Relaxed crystal structures

La3Mg3Ni2 (C2/m), relaxed in r2SCAN:
{"group": "C2/m", "cell": {"a": 17.125, "b": 4.629, "c": 5.166, "beta": 99.55}, "sites": [["La", "2a", 0, 0, 0], ["La", "4i", 0.1703, 0, 0.5868], ["Mg", "2d", 0, 0.5, 0.5], ["Mg", "4i", 0.3571, 0, 0.9429], ["Ni", "4i", 0.2182, 0, 0.1075]]}

Sr3Ni4In4 (I-43m), relaxed in r2SCAN:
{"group": "I-43m", "cell": {"a": 7.915}, "sites": [["Sr", "6b", 0, 0.5, 0.5], ["Ni", "8c", 0.1117, 0.1117, 0.1117], ["In", "8c", 0.298, 0.298, 0.298]]}

Sr3Ni4In4 (I-43m), relaxed in LDA:
{"group": "I-43m", "cell": {"a": 7.745}, "sites": [["Sr", "6b", 0, 0.5, 0.5], ["Ni", "8c", 0.1117, 0.1117, 0.1117], ["In", "8c", 0.2974, 0.2974, 0.2974]]}

LaMg4Ni2 (P42/mnm), relaxed in r2SCAN:
{"group": "P4_2/mnm", "cell": {"a": 8.773, "c": 3.641}, "sites": [["La", "2a", 0, 0, 0], ["Mg", "8i", 0.1658, 0.6008, 0], ["Ni", "4f", 0.3242, 0.3242, 0]]}

LaMg4Ni2 (I4/mmm), relaxed in r2SCAN:
{"group": "I4/mmm", "cell": {"a": 7.015, "c": 5.482}, "sites": [["La", "2a", 0, 0, 0], ["Ni", "4d", 0, 0.5, 0.25], ["Mg", "8h", 0.3026, 0.3026, 0]]}

ScMg4Ni2 (I4/mmm), no spin, relaxed in r2SCAN:
{"group": "I4/mmm", "cell": {"a": 6.746, "c": 5.326}, "sites": [["Sc", "2a", 0, 0, 0], ["Ni", "4d", 0, 0.5, 0.25], ["Mg", "8h", 0.2987, 0.2987, 0]]}

Sc2Ni3Ge4 (Cmce), relaxed in r2SCAN:
{"group": "Cmce", "cell": {"a": 5.4, "b": 13.941, "c": 7.017}, "sites": [["Sc", "8f", 0, 0.1093, 0.4063], ["Ni", "4a", 0, 0, 0], ["Ni", "8e", 0.25, 0.2723, 0.25], ["Ge", "8e", 0.25, 0.4422, 0.25], ["Ge", "8f", 0, 0.182, 0.0289]]}
